Relaxed point defects in BiSbTe3 (R3m)

Each is one defect in a periodic cell, named by the atoms that it adds and removes. Nearby atoms may have rearranged, and its site needn't be the most stable one. Unless it was free, the lattice is the bulk crystal's, which may come from another functional.

One interstitial Fe atom (Bi10FeSb10Te30, charge +4, atomic moments summing to 3.6 μB), relaxed in r2SCAN+rVV10:
51
Lattice="10.8446 -3.7567 0 -4.3378 2.5045 -10.417 0 15.0267 0" pbc="T T T"
Bi -0.031 2.515 -10.346
Bi -2.179 6.181 -10.344
Bi 2.149 6.287 -10.306
Bi -0.016 9.977 -10.278
Bi 2.169 13.757 -10.334
Bi 6.483 13.764 -10.348
Bi 4.278 2.426 -10.241
Te 6.484 8.72 -8.95
Te 2.106 1.236 -8.554
Te 6.483 1.241 -8.566
Te -0.019 5.01 -8.581
Te 4.317 5.007 -8.609
Te -2.234 8.728 -8.61
Te 2.138 8.785 -8.586
Te -0.03 12.52 -8.594
Te 4.315 12.504 -8.61
Te -2.189 16.286 -8.593
Fe 6.476 8.789 -6.434
Te 4.354 0.008 -5.659
Te -2.178 3.734 -5.699
Te 2.153 3.713 -5.683
Te 6.487 3.742 -5.677
Te 0.019 7.479 -5.676
Te 4.37 7.506 -5.697
Te 6.53 11.247 -5.68
Te -2.239 11.324 -5.661
Te 2.175 11.252 -5.667
Te -0.005 14.952 -5.683
Sb -0.025 2.414 -4.075
Sb 8.655 2.531 -4.086
Sb 4.298 2.514 -3.979
Sb 4.297 10.07 -4.004
Sb 2.192 13.787 -4.008
Sb 6.511 -1.025 -3.906
Sb 2.014 6.102 -3.912
Sb 6.503 6.166 -3.901
Sb 0.144 9.907 -3.886
Sb 8.724 10.042 -3.863
Te 6.521 1.256 -2.054
Te -0.01 4.925 -2.097
Te 8.648 4.987 -2.058
Te 2.14 8.775 -2.09
Te 8.689 -2.472 -2.01
Te 2.161 1.236 -2.042
Te 4.313 5 -2.029
Te 6.448 8.78 -2.032
Te -0.002 12.523 -2.026
Te 4.367 12.538 -2.049
Bi -0.013 7.295 -0.058
Bi 8.541 7.595 -0.095
Bi 2.306 11.368 -0.007

One interstitial Fe atom (Bi10FeSb10Te30, atomic moments summing to 2.2 μB), relaxed in r2SCAN+rVV10:
51
Lattice="10.8446 -3.7567 0 -4.3378 2.5045 -10.417 0 15.0267 0" pbc="T T T"
Bi 4.353 2.478 -10.412
Bi 6.498 6.242 -10.37
Bi 2.176 6.276 -10.387
Bi 4.322 10.009 -10.362
Bi -2.153 13.779 -10.405
Bi -4.328 17.517 -10.396
Bi 0.021 2.509 -10.349
Bi -2.169 6.267 -10.319
Bi 2.145 13.77 -10.322
Bi -0.033 10.019 -10.202
Te 6.498 8.806 -8.653
Te 2.155 1.228 -8.593
Te 6.49 1.236 -8.618
Te 4.314 5.003 -8.645
Te 0.014 5.057 -8.594
Te 2.162 8.783 -8.567
Te 4.326 12.53 -8.613
Te -0.059 12.558 -8.554
Te -2.188 16.265 -8.635
Te -2.208 8.762 -8.519
Te 4.409 7.466 -5.958
Te 2.188 3.639 -5.701
Te 6.526 3.691 -5.686
Te -0.009 7.541 -5.713
Te -2.138 11.292 -5.684
Te 2.157 11.305 -5.676
Te 6.56 11.285 -5.676
Te 4.358 -0.005 -5.619
Te -2.126 3.745 -5.642
Te -0.001 15.035 -5.597
Sb 6.53 -1.237 -3.98
Sb 4.343 2.502 -3.998
Sb 8.695 2.512 -4
Sb 2.069 6.168 -4.046
Sb 6.599 6.192 -3.987
Sb 0.02 10.026 -4.038
Sb 8.656 10.02 -3.999
Sb 4.335 10.128 -3.989
Sb 0.003 2.498 -3.939
Sb 2.17 13.796 -3.928
Fe 4.281 7.483 -3.532
Te 8.649 -2.533 -2.002
Te 2.181 1.286 -1.988
Te 6.513 1.278 -2.007
Te -0.024 4.989 -1.957
Te 8.754 4.979 -1.969
Te 4.331 5.084 -2.005
Te 2.221 8.728 -2.044
Te 6.422 8.732 -2.037
Te -0.001 12.506 -2.019
Te 4.349 12.615 -1.976

One interstitial Fe atom (Bi10FeSb10Te30, charge +1, atomic moments summing to 3 μB), relaxed in r2SCAN+rVV10:
51
Lattice="10.8446 -3.7567 0 -4.3378 2.5045 -10.417 0 15.0267 0" pbc="T T T"
Bi 0.015 2.496 -10.38
Bi 4.35 2.467 -10.398
Bi -2.166 6.203 -10.38
Bi 2.198 6.266 -10.362
Bi -0.001 10 -10.377
Bi 4.313 10.063 -10.371
Bi 2.152 13.811 -10.413
Bi 6.463 13.755 -10.396
Bi 6.531 6.243 -10.296
Te 6.497 1.222 -8.633
Te 2.159 1.268 -8.625
Te -0.004 4.988 -8.621
Te 4.336 5.006 -8.614
Te -2.177 8.707 -8.618
Te 2.152 8.783 -8.613
Te 6.575 8.831 -8.563
Te -0.067 12.561 -8.628
Te 4.269 12.562 -8.629
Te -2.201 16.216 -8.636
Fe -2.158 13.721 -6.937
Te -2.13 11.18 -5.752
Te 4.373 -0.002 -5.656
Te 0.013 7.496 -5.658
Te 4.362 7.475 -5.655
Te 2.222 11.225 -5.674
Te 6.485 11.295 -5.744
Te 0.011 15.03 -5.749
Te 2.166 3.738 -5.637
Te -2.159 3.801 -5.632
Te 6.514 3.767 -5.614
Sb 8.665 10.013 -4.166
Sb 6.541 -1.169 -3.993
Sb 4.319 2.498 -3.966
Sb 8.675 2.573 -3.954
Sb 2.164 6.25 -4.016
Sb 0.052 10.022 -3.998
Sb 4.32 9.953 -3.968
Sb 2.199 13.726 -4.011
Sb -0.028 2.586 -3.94
Sb 6.463 6.242 -3.922
Te 2.177 8.752 -2.063
Te -0.007 12.519 -2.062
Te 4.327 12.529 -2.066
Te 8.666 -2.51 -2.007
Te 2.152 1.234 -2.045
Te 6.495 1.243 -2.017
Te 0.01 5.016 -2.014
Te 4.35 5.017 -2.026
Te 8.705 5.024 -1.998
Te 6.515 8.76 -1.969
Bi 2.145 11.284 -0.13

One interstitial Fe atom (Bi10FeSb10Te30, charge +3, atomic moments summing to 4.3 μB), relaxed in r2SCAN+rVV10:
51
Lattice="10.8446 -3.7567 0 -4.3378 2.5045 -10.417 0 15.0267 0" pbc="T T T"
Bi 6.506 -1.242 -10.352
Bi -0.012 2.527 -10.357
Bi -2.163 6.194 -10.371
Bi -2.017 13.884 -10.413
Bi 4.296 2.439 -10.263
Bi 2.171 6.298 -10.298
Bi 0.015 9.989 -10.295
Bi 2.189 13.774 -10.35
Te 6.496 8.729 -8.941
Te 2.119 1.251 -8.569
Te 6.495 1.259 -8.579
Te -0.012 5.018 -8.591
Te 4.329 5.014 -8.618
Te -2.206 8.736 -8.623
Te 2.159 8.797 -8.59
Te -0.013 12.528 -8.601
Te 4.328 12.52 -8.622
Te -2.177 16.303 -8.597
Fe 6.494 8.798 -6.414
Te 4.375 0.02 -5.656
Te -2.168 3.749 -5.684
Te 2.168 3.734 -5.675
Te 6.509 3.761 -5.668
Te 4.382 7.517 -5.672
Te 2.188 11.256 -5.657
Te 6.543 11.258 -5.655
Te 0.016 14.969 -5.675
Te 0.038 7.497 -5.649
Te -2.212 11.33 -5.643
Sb -0.005 2.432 -4.066
Sb 8.669 2.544 -4.081
Sb 4.309 2.527 -3.988
Sb 4.31 10.09 -3.991
Sb 2.207 13.794 -4.012
Sb 6.524 -1.009 -3.886
Sb 2.032 6.11 -3.882
Sb 6.521 6.183 -3.894
Sb 0.156 9.913 -3.857
Sb 8.749 10.046 -3.854
Te -0.008 4.935 -2.085
Te 2.149 8.775 -2.065
Te 8.697 -2.463 -2.006
Te 2.168 1.244 -2.045
Te 6.524 1.273 -2.047
Te 4.323 5.008 -2.024
Te 8.662 4.993 -2.045
Te 6.455 8.784 -2.025
Te 0.015 12.534 -2.019
Te 4.377 12.545 -2.043
Bi 0.01 7.306 -0.051
Bi 8.567 7.613 -0.106

One interstitial Ni atom (Bi10NiSb10Te30, charge +2, atomic moments summing to 1.6 μB), loosely relaxed in r2SCAN+rVV10:
51
Lattice="10.8446 -3.7567 0 -4.3378 2.5045 -10.417 0 15.0267 0" pbc="T T T"
Bi -2.182 6.25 -10.362
Bi 2.141 6.254 -10.383
Bi 6.523 13.754 -10.363
Bi 0.007 2.518 -10.329
Bi 6.519 6.268 -10.313
Bi 2.171 13.729 -10.347
Te 2.155 1.234 -8.619
Te 6.475 1.242 -8.624
Te 4.297 4.934 -8.551
Te -0.03 5.018 -8.597
Te -2.174 8.762 -8.606
Te 2.199 8.771 -8.58
Te 6.429 8.778 -8.553
Te -0.033 12.5 -8.646
Te 4.331 12.506 -8.623
Te -2.177 16.246 -8.624
Ni 4.332 7.427 -8.107
Te 4.35 -0.02 -5.669
Te -2.157 3.723 -5.674
Te 6.529 3.716 -5.663
Te 0.009 7.469 -5.668
Te -2.119 11.227 -5.667
Te 2.204 11.259 -5.673
Te 0.016 15.011 -5.661
Te 2.16 3.707 -5.65
Te 4.351 7.468 -5.588
Te 6.519 11.245 -5.649
Sb 6.538 -1.212 -4.032
Sb -0.003 2.477 -3.962
Sb 4.341 2.491 -3.98
Sb 8.668 2.478 -4.001
Sb 2.088 6.18 -3.995
Sb 0.009 10.018 -4.022
Sb 8.688 9.999 -4.017
Sb 4.334 10.088 -3.995
Sb 2.179 13.806 -4.003
Sb 6.592 6.176 -3.95
Te 8.667 -2.533 -2.027
Te 2.17 1.243 -2.031
Te 6.494 1.231 -2.031
Te -0.013 5.016 -2.01
Te 4.353 4.977 -2.029
Te 8.688 4.985 -2.036
Te 2.161 8.717 -1.991
Te 6.525 8.751 -2.028
Te 0.011 12.506 -2.035
Te 4.337 12.516 -1.999
Bi 4.271 7.541 -0.055
Bi 2.253 11.319 -0.081
Bi 8.66 -0.131 -0.037
Bi 8.683 7.561 -0.04

One interstitial Ni atom (Bi10NiSb10Te30, charge +4, atomic moments summing to 1.6 μB), loosely relaxed in r2SCAN+rVV10:
51
Lattice="10.8446 -3.7567 0 -4.3378 2.5045 -10.417 0 15.0267 0" pbc="T T T"
Bi 6.522 -1.246 -10.338
Bi 0.018 2.55 -10.286
Bi -2.177 6.271 -10.341
Bi 6.532 6.272 -10.312
Bi 2.173 13.763 -10.318
Te 2.172 1.271 -8.581
Te 6.494 1.272 -8.597
Te 4.295 4.97 -8.56
Te -0.006 5.064 -8.581
Te 2.286 8.731 -8.577
Te -2.156 8.788 -8.6
Te -0.036 12.538 -8.63
Te 4.331 12.539 -8.603
Te -2.17 16.294 -8.585
Te 6.446 8.806 -8.54
Ni 4.389 7.435 -8.014
Te 4.362 0.014 -5.706
Te -2.13 3.746 -5.708
Te 2.194 3.736 -5.675
Te 6.548 3.751 -5.678
Te 0.017 7.504 -5.696
Te -2.114 11.27 -5.684
Te 2.221 11.303 -5.703
Te 6.531 11.277 -5.687
Te 0.034 15.042 -5.686
Te 4.353 7.528 -5.541
Sb 6.554 -1.18 -4.075
Sb 0.02 10.054 -4.07
Sb 0.027 2.496 -3.97
Sb 4.368 2.522 -3.986
Sb 8.684 2.501 -4.021
Sb 2.081 6.195 -3.995
Sb 8.708 10.035 -4.025
Sb 4.351 10.163 -4.003
Sb 2.196 13.842 -4.018
Sb 6.619 6.203 -3.931
Te 8.73 5.023 -2.05
Te 8.686 -2.487 -2.031
Te 6.519 1.246 -2.044
Te 2.19 1.274 -2.039
Te 0.001 5.039 -2.011
Te 4.374 5.004 -2.045
Te 2.201 8.749 -1.964
Te 6.54 8.8 -2.024
Te 0.021 12.555 -2.047
Te 4.352 12.572 -1.994
Bi 4.249 7.575 -0.063
Bi 8.671 7.596 -0.052
Bi 2.255 11.369 -0.052
Bi 8.675 -0.12 -0.012
Bi 6.478 3.75 -0.006

One interstitial Ni atom (Bi10NiSb10Te30, charge +1, atomic moments summing to 0.8 μB), loosely relaxed in r2SCAN+rVV10:
51
Lattice="10.8446 -3.7567 0 -4.3378 2.5045 -10.417 0 15.0267 0" pbc="T T T"
Bi 0.005 2.496 -10.361
Bi 2.149 6.248 -10.354
Bi -2.185 6.254 -10.372
Bi 4.328 10.042 -10.394
Bi 2.162 13.737 -10.375
Bi 6.517 13.743 -10.368
Bi 6.457 6.286 -10.253
Te 2.16 1.234 -8.635
Te 6.475 1.233 -8.632
Te -0.042 4.998 -8.612
Te 2.205 8.749 -8.569
Te -2.186 8.764 -8.602
Te -0.031 12.496 -8.647
Te 4.321 12.522 -8.616
Te -2.173 16.243 -8.638
Te 4.241 4.94 -8.533
Te 6.493 8.845 -8.532
Ni 4.405 7.45 -8.181
Te 4.353 -0.019 -5.657
Te -2.153 3.729 -5.658
Te 6.528 3.711 -5.661
Te 0.016 7.476 -5.669
Te 4.351 7.461 -5.662
Te -2.131 11.229 -5.673
Te 2.209 11.247 -5.66
Te 6.543 11.252 -5.657
Te 0.024 15.001 -5.661
Te 2.166 3.713 -5.644
Sb 6.52 -1.233 -3.994
Sb -0.003 2.498 -3.963
Sb 4.338 2.494 -3.976
Sb 8.679 2.474 -3.987
Sb 2.118 6.211 -4.011
Sb 6.573 6.191 -3.98
Sb 0.004 10.012 -4.009
Sb 8.693 10.005 -4.006
Sb 4.35 10.067 -4.006
Sb 2.174 13.797 -3.997
Te 8.671 -2.527 -2.025
Te 2.169 1.24 -2.025
Te 6.507 1.241 -2.033
Te -0.005 5.012 -2.022
Te 4.347 4.979 -2.027
Te 8.677 4.989 -2.033
Te 2.148 8.71 -1.996
Te 6.524 8.742 -2.023
Te 0.007 12.497 -2.034
Te 4.353 12.511 -2.03
Bi 2.209 11.271 -0.052
Bi 8.676 -0.088 -0.034
Bi 4.268 7.529 -0.045

One interstitial Ni atom (Bi10NiSb10Te30, charge +3, atomic moments summing to 0.9 μB), loosely relaxed in r2SCAN+rVV10:
51
Lattice="10.8446 -3.7567 0 -4.3378 2.5045 -10.417 0 15.0267 0" pbc="T T T"
Bi -2.188 6.248 -10.353
Bi 2.139 6.255 -10.377
Bi 6.52 13.749 -10.352
Bi 0.005 2.516 -10.316
Bi 6.516 6.271 -10.314
Bi 2.166 13.726 -10.332
Te 2.154 1.233 -8.604
Te 6.473 1.239 -8.615
Te -0.031 5.023 -8.588
Te -2.176 8.762 -8.6
Te 2.211 8.768 -8.567
Te -0.036 12.498 -8.633
Te 4.333 12.508 -8.611
Te -2.178 16.249 -8.61
Te 4.297 4.941 -8.538
Te 6.428 8.776 -8.546
Ni 4.334 7.425 -8.096
Te 4.345 -0.017 -5.679
Te -2.156 3.721 -5.691
Te 2.161 3.706 -5.667
Te 6.52 3.722 -5.674
Te 0.008 7.472 -5.682
Te -2.123 11.227 -5.677
Te 6.521 11.234 -5.664
Te 2.21 11.255 -5.686
Te 0.015 15.008 -5.671
Te 4.345 7.468 -5.597
Sb 6.536 -1.211 -4.047
Sb 0 2.475 -3.97
Sb 4.341 2.494 -3.979
Sb 8.669 2.475 -4.014
Sb 2.085 6.175 -4.004
Sb 6.589 6.178 -3.952
Sb 0.013 10.017 -4.03
Sb 8.689 9.994 -4.018
Sb 4.338 10.091 -4
Sb 2.181 13.806 -4.008
Te 8.672 -2.527 -2.027
Te 2.174 1.244 -2.035
Te 6.498 1.231 -2.038
Te -0.014 5.019 -2.018
Te 4.354 4.981 -2.032
Te 8.69 4.987 -2.042
Te 2.168 8.718 -1.989
Te 6.533 8.756 -2.027
Te 0.017 12.505 -2.037
Te 4.34 12.517 -1.999
Bi 2.249 11.32 -0.07
Bi 8.658 -0.137 -0.025
Bi 4.265 7.541 -0.041
Bi 8.68 7.564 -0.033

One interstitial Ni atom (Bi19NiSb19Te57), relaxed in r2SCAN+rVV10:
96
Lattice="-4.3378 10.0178 -10.417 -15.1825 3.7567 0 -4.3378 12.5223 10.417" pbc="T T T"
Bi -4.369 10 -10.389
Te -17.368 12.499 -8.661
Te -13.027 12.503 -8.664
Te -8.696 12.505 -8.666
Te -17.357 14.955 -5.687
Te -13.035 14.964 -5.687
Te -19.582 18.821 -5.689
Te -8.692 7.509 -5.636
Te -4.358 7.502 -5.632
Te -15.192 11.269 -5.623
Te -10.856 11.269 -5.629
Te -6.517 11.264 -5.641
Te -8.698 15.028 -5.639
Sb -13.011 17.527 -4.063
Sb -10.849 6.269 -3.974
Sb -6.513 6.258 -3.977
Sb -17.356 10.028 -3.968
Sb -13.011 10.026 -3.965
Sb -8.674 10.021 -3.981
Sb -4.335 10.015 -3.991
Sb -15.182 13.773 -3.997
Sb -10.858 13.779 -3.992
Sb -6.509 13.786 -3.999
Sb -17.412 17.492 -4.037
Sb -8.68 17.543 -3.987
Ni -15.279 18.715 -3.206
Te -13.029 5.003 -2.021
Te -8.693 5.001 -2.031
Te -4.353 5.004 -2.027
Te -15.196 8.765 -2.024
Te -10.856 8.76 -2.025
Te -6.524 8.76 -2.037
Te -17.363 12.536 -2.023
Te -13.029 12.532 -2.024
Te -8.69 12.517 -2.04
Te -19.551 16.265 -2.018
Te -15.192 16.316 -2.017
Te -10.853 16.273 -2.024
Te -6.508 16.263 -2.031
Te -17.319 20.001 -2.019
Te -13.089 19.993 -2.04
Te -8.701 20.024 -2.018
Bi -10.872 3.734 0.017
Bi -6.532 3.739 0.005
Bi -2.19 3.741 0.022
Bi -13.035 7.5 0.027
Bi -8.694 7.502 0.026
Bi -4.368 7.495 0.016
Bi -15.212 11.266 0.019
Bi -10.865 11.254 0.016
Bi -6.527 11.265 0.002
Bi -17.39 15.021 0.037
Bi -13.021 15.023 0.037
Bi -8.709 15.018 -0.006
Bi -19.549 18.752 0.038
Bi -10.879 18.757 0.03
Bi -21.713 22.519 0.011
Bi -17.358 22.527 0.029
Bi -13.056 22.523 0.03
Bi -15.213 18.764 0.169
Te -8.699 17.52 1.747
Te -10.857 6.245 1.755
Te -15.196 6.254 1.766
Te -6.518 6.258 1.765
Te -17.373 10.015 1.756
Te -13.031 10.014 1.754
Te -8.697 10.01 1.762
Te -4.351 10.012 1.752
Te -15.198 13.77 1.758
Te -10.852 13.765 1.757
Te -6.517 13.764 1.755
Te -17.394 17.503 1.827
Te -12.999 17.504 1.823
Te -19.533 21.277 1.754
Te -15.197 21.307 1.822
Te -10.869 21.273 1.759
Te -10.842 8.773 4.658
Te -6.455 8.804 4.738
Te -13.074 12.542 4.744
Te -8.626 12.557 4.739
Te -17.345 12.521 4.796
Te -19.533 16.27 4.804
Te -15.207 16.278 4.797
Te -10.851 16.267 4.784
Te -6.509 16.294 4.795
Te -17.375 20.037 4.8
Sb -15.181 11.27 6.419
Sb -10.843 11.279 6.369
Sb -6.505 11.273 6.422
Sb -13.017 15.023 6.432
Sb -8.668 15.02 6.43
Sb -17.349 15.026 6.459
Sb -19.526 18.794 6.457
Te -15.183 13.757 8.396
Te -10.856 13.777 8.391
Te -6.53 13.761 8.402
